Relaxed structures: Zr3Ti6CN2

Biaxial strain was applied to Zr3Ti6CN2 in the (001) plane. Positive strain is tensile. Indices refer to the conventional cell of the ordered crystal (C2/m). The atoms and the rest of the lattice relaxed, so that the only stress is the imposed one.

Zr3Ti6CN2 (C2/m), relaxed in LDA (VASP):
{"group": "C2/m", "cell": {"a": 7.585, "b": 8.407, "c": 5.495, "beta": 93.81}, "sites": [["C", "2c", 0, 0, 0.5], ["N", "4i", 0.1661, 0.5, 0.1677], ["Ti", "4g", 0, 0.3392, 0], ["Ti", "8j", 0.1679, 0.1637, 0.669], ["Zr", "2d", 0, 0.5, 0.5], ["Zr", "4i", 0.1671, 0, 0.1646]]}

Zr3Ti6CN2 (C2/m), relaxed in r2SCAN+SOC (our DFT code):
{"group": "C2/m", "cell": {"a": 7.71, "b": 8.573, "c": 5.599, "beta": 94.07}, "sites": [["C", "2b", 0, 0.5, 0], ["N", "4i", 0.166, 0, 0.6673], ["Ti", "4h", 0, 0.159, 0.5], ["Ti", "8j", 0.1676, 0.3383, 0.169], ["Zr", "2a", 0, 0, 0], ["Zr", "4i", 0.1671, 0.5, 0.6649]]}

Zr3Ti6CN2 (C2/m), relaxed in TM (VASP):
{"group": "C2/m", "cell": {"a": 7.693, "b": 8.555, "c": 5.584, "beta": 94.01}, "sites": [["C", "2c", 0, 0, 0.5], ["N", "4i", 0.1662, 0.5, 0.1673], ["Ti", "4g", 0, 0.3396, 0], ["Ti", "8j", 0.1676, 0.163, 0.6688], ["Zr", "2d", 0, 0.5, 0.5], ["Zr", "4i", 0.1667, 0, 0.1656]]}

Zr3Ti6CN2 (C2/m), relaxed in AM05 (SIESTA):
{"group": "C2/m", "cell": {"a": 7.649, "b": 8.508, "c": 5.553, "beta": 94.08}, "sites": [["C", "2c", 0, 0, 0.5], ["N", "4i", 0.1662, 0.5, 0.1673], ["Ti", "4g", 0, 0.3398, 0], ["Ti", "8j", 0.1677, 0.1629, 0.669], ["Zr", "2d", 0, 0.5, 0.5], ["Zr", "4i", 0.1669, 0, 0.1657]]}

Zr3Ti6CN2 (C2/m), +0.8% biaxial strain in the (001) plane, relaxed in r2SCAN (our DFT code):
{"group": "C2/m", "cell": {"a": 7.771, "b": 8.642, "c": 5.573, "beta": 94.14}, "sites": [["C", "2c", 0, 0, 0.5], ["N", "4i", 0.1661, 0.5, 0.1673], ["Ti", "4g", 0, 0.3418, 0], ["Ti", "8j", 0.1676, 0.1609, 0.6689], ["Zr", "2d", 0, 0.5, 0.5], ["Zr", "4i", 0.1672, 0, 0.1651]]}

Zr3Ti6CN2 (C2/m), +0.8% biaxial strain in the (001) plane, relaxed in PBEsol (our DFT code):
{"group": "C2/m", "cell": {"a": 7.699, "b": 8.563, "c": 5.511, "beta": 94.0}, "sites": [["C", "2b", 0, 0.5, 0], ["N", "4i", 0.1662, 0, 0.6675], ["Ti", "4h", 0, 0.1588, 0.5], ["Ti", "8j", 0.1679, 0.3383, 0.169], ["Zr", "2a", 0, 0, 0], ["Zr", "4i", 0.1671, 0.5, 0.6653]]}

Zr3Ti6CN2 (C2/m), +0.8% biaxial strain in the (001) plane, relaxed in r2SCAN+SOC (our DFT code):
{"group": "C2/m", "cell": {"a": 7.771, "b": 8.641, "c": 5.573, "beta": 94.1}, "sites": [["C", "2c", 0, 0, 0.5], ["N", "4i", 0.1661, 0.5, 0.1673], ["Ti", "4g", 0, 0.3418, 0], ["Ti", "8j", 0.1676, 0.1609, 0.6689], ["Zr", "2d", 0, 0.5, 0.5], ["Zr", "4i", 0.1672, 0, 0.1651]]}

Zr3Ti6CN2 (C2/m), +0.8% biaxial strain in the (001) plane, relaxed in TM (VASP):
{"group": "C2/m", "cell": {"a": 7.755, "b": 8.623, "c": 5.556, "beta": 94.06}, "sites": [["C", "2b", 0, 0.5, 0], ["N", "4i", 0.1662, 0, 0.6673], ["Ti", "4h", 0, 0.1596, 0.5], ["Ti", "8j", 0.1677, 0.3379, 0.1688], ["Zr", "2a", 0, 0, 0], ["Zr", "4i", 0.1668, 0.5, 0.6658]]}

Zr3Ti6CN2 (C2/m), +1.6% biaxial strain in the (001) plane, relaxed in r2SCAN (our DFT code):
{"group": "C2/m", "cell": {"a": 7.833, "b": 8.71, "c": 5.547, "beta": 94.17}, "sites": [["C", "2b", 0, 0.5, 0], ["N", "4i", 0.1661, 0, 0.6673], ["Ti", "4h", 0, 0.1573, 0.5], ["Ti", "8j", 0.1677, 0.34, 0.1688], ["Zr", "2a", 0, 0, 0], ["Zr", "4i", 0.1674, 0.5, 0.6653]]}

Zr3Ti6CN2 (C2/m), +1.6% biaxial strain in the (001) plane, relaxed in PBEsol (our DFT code):
{"group": "C2/m", "cell": {"a": 7.76, "b": 8.631, "c": 5.484, "beta": 94.03}, "sites": [["C", "2b", 0, 0.5, 0], ["N", "4i", 0.1662, 0, 0.6675], ["Ti", "4h", 0, 0.1578, 0.5], ["Ti", "8j", 0.1679, 0.3393, 0.1689], ["Zr", "2a", 0, 0, 0], ["Zr", "4i", 0.1673, 0.5, 0.6655]]}

Zr3Ti6CN2 (C2/m), +1.6% biaxial strain in the (001) plane, relaxed in r2SCAN+SOC (our DFT code):
{"group": "C2/m", "cell": {"a": 7.833, "b": 8.71, "c": 5.547, "beta": 94.13}, "sites": [["C", "2c", 0, 0, 0.5], ["N", "4i", 0.1661, 0.5, 0.1673], ["Ti", "4g", 0, 0.3427, 0], ["Ti", "8j", 0.1676, 0.16, 0.6688], ["Zr", "2d", 0, 0.5, 0.5], ["Zr", "4i", 0.1674, 0, 0.1652]]}

Zr3Ti6CN2 (C2/m), +1.6% biaxial strain in the (001) plane, relaxed in TM (VASP):
{"group": "C2/m", "cell": {"a": 7.817, "b": 8.692, "c": 5.528, "beta": 94.12}, "sites": [["C", "2b", 0, 0.5, 0], ["N", "4i", 0.1662, 0, 0.6673], ["Ti", "4h", 0, 0.1587, 0.5], ["Ti", "8j", 0.1677, 0.3387, 0.1688], ["Zr", "2a", 0, 0, 0], ["Zr", "4i", 0.167, 0.5, 0.6659]]}

Zr3Ti6CN2 (C2/m), +2.4% biaxial strain in the (001) plane, relaxed in r2SCAN (our DFT code):
{"group": "C2/m", "cell": {"a": 7.895, "b": 8.779, "c": 5.522, "beta": 94.18}, "sites": [["C", "2c", 0, 0, 0.5], ["N", "4i", 0.1661, 0.5, 0.1673], ["Ti", "4g", 0, 0.3436, 0], ["Ti", "8j", 0.1677, 0.1592, 0.6687], ["Zr", "2d", 0, 0.5, 0.5], ["Zr", "4i", 0.1675, 0, 0.1654]]}

Zr3Ti6CN2 (C2/m), +2.4% biaxial strain in the (001) plane, relaxed in PBEsol (our DFT code):
{"group": "C2/m", "cell": {"a": 7.821, "b": 8.699, "c": 5.458, "beta": 94.07}, "sites": [["C", "2b", 0, 0.5, 0], ["N", "4i", 0.1662, 0, 0.6676], ["Ti", "4h", 0, 0.1569, 0.5], ["Ti", "8j", 0.1679, 0.3402, 0.1687], ["Zr", "2a", 0, 0, 0], ["Zr", "4i", 0.1674, 0.5, 0.6656]]}

Zr3Ti6CN2 (C2/m), +2.4% biaxial strain in the (001) plane, relaxed in LDA (VASP):
{"group": "C2/m", "cell": {"a": 7.767, "b": 8.61, "c": 5.413, "beta": 93.99}, "sites": [["C", "2c", 0, 0, 0.5], ["N", "4i", 0.1661, 0.5, 0.1679], ["Ti", "4g", 0, 0.3421, 0], ["Ti", "8j", 0.168, 0.1609, 0.6686], ["Zr", "2d", 0, 0.5, 0.5], ["Zr", "4i", 0.1676, 0, 0.165]]}

Zr3Ti6CN2 (C2/m), +2.4% biaxial strain in the (001) plane, relaxed in r2SCAN+SOC (our DFT code):
{"group": "C2/m", "cell": {"a": 7.895, "b": 8.779, "c": 5.522, "beta": 94.15}, "sites": [["C", "2b", 0, 0.5, 0], ["N", "4i", 0.1661, 0, 0.6674], ["Ti", "4h", 0, 0.1564, 0.5], ["Ti", "8j", 0.1676, 0.3409, 0.1687], ["Zr", "2a", 0, 0, 0], ["Zr", "4i", 0.1675, 0.5, 0.6654]]}

Zr3Ti6CN2 (C2/m), +2.4% biaxial strain in the (001) plane, relaxed in TM (VASP):
{"group": "C2/m", "cell": {"a": 7.878, "b": 8.76, "c": 5.501, "beta": 94.16}, "sites": [["C", "2b", 0, 0.5, 0], ["N", "4i", 0.1662, 0, 0.6673], ["Ti", "4h", 0, 0.1577, 0.5], ["Ti", "8j", 0.1677, 0.3395, 0.1686], ["Zr", "2a", 0, 0, 0], ["Zr", "4i", 0.1671, 0.5, 0.666]]}

Zr3Ti6CN2 (C2/m), +2.4% biaxial strain in the (001) plane, relaxed in HSE06 (our DFT code):
{"group": "C2/m", "cell": {"a": 7.868, "b": 8.744, "c": 5.51, "beta": 94.2}, "sites": [["C", "2b", 0, 0.5, 0], ["N", "4i", 0.1663, 0, 0.6671], ["Ti", "4h", 0, 0.1553, 0.5], ["Ti", "8j", 0.1675, 0.3417, 0.1688], ["Zr", "2a", 0, 0, 0], ["Zr", "4i", 0.1676, 0.5, 0.6658]]}

Zr3Ti6CN2 (C2/m), +2.4% biaxial strain in the (001) plane, relaxed in AM05 (SIESTA):
{"group": "C2/m", "cell": {"a": 7.833, "b": 8.712, "c": 5.472, "beta": 94.23}, "sites": [["C", "2b", 0, 0.5, 0], ["N", "4i", 0.1662, 0, 0.6674], ["Ti", "4h", 0, 0.1575, 0.5], ["Ti", "8j", 0.1677, 0.3397, 0.1686], ["Zr", "2a", 0, 0, 0], ["Zr", "4i", 0.1672, 0.5, 0.666]]}

Zr3Ti6CN2 (C2/m), +2.4% biaxial strain in the (001) plane, other dimensions held, relaxed in r2SCAN (our DFT code):
{"group": "C2/m", "cell": {"a": 7.895, "b": 8.779, "c": 5.6, "beta": 94.19}, "sites": [["C", "2b", 0, 0.5, 0], ["N", "4i", 0.1661, 0, 0.6672], ["Ti", "4h", 0, 0.156, 0.5], ["Ti", "8j", 0.1677, 0.3412, 0.169], ["Zr", "2a", 0, 0, 0], ["Zr", "4i", 0.1673, 0.5, 0.6657]]}

Zr3Ti6CN2 (C2/m), +2.4% biaxial strain in the (001) plane, other dimensions held, relaxed in PBEsol (our DFT code):
{"group": "C2/m", "cell": {"a": 7.821, "b": 8.699, "c": 5.54, "beta": 94.03}, "sites": [["C", "2b", 0, 0.5, 0], ["N", "4i", 0.1662, 0, 0.6674], ["Ti", "4h", 0, 0.1564, 0.5], ["Ti", "8j", 0.1679, 0.3406, 0.169], ["Zr", "2a", 0, 0, 0], ["Zr", "4i", 0.1672, 0.5, 0.6659]]}

Zr3Ti6CN2 (C2/m), +2.4% biaxial strain in the (001) plane, other dimensions held, relaxed in r2SCAN+SOC (our DFT code):
{"group": "C2/m", "cell": {"a": 7.895, "b": 8.779, "c": 5.6, "beta": 94.16}, "sites": [["C", "2b", 0, 0.5, 0], ["N", "4i", 0.1661, 0, 0.6672], ["Ti", "4h", 0, 0.156, 0.5], ["Ti", "8j", 0.1677, 0.3412, 0.1689], ["Zr", "2a", 0, 0, 0], ["Zr", "4i", 0.1673, 0.5, 0.6657]]}

Zr3Ti6CN2 (C2/m), +2.4% biaxial strain in the (001) plane, other dimensions held, relaxed in TM (VASP):
{"group": "C2/m", "cell": {"a": 7.878, "b": 8.76, "c": 5.585, "beta": 94.1}, "sites": [["C", "2c", 0, 0, 0.5], ["N", "4i", 0.1662, 0.5, 0.1672], ["Ti", "4g", 0, 0.3427, 0], ["Ti", "8j", 0.1679, 0.16, 0.6689], ["Zr", "2d", 0, 0.5, 0.5], ["Zr", "4i", 0.1669, 0, 0.1664]]}
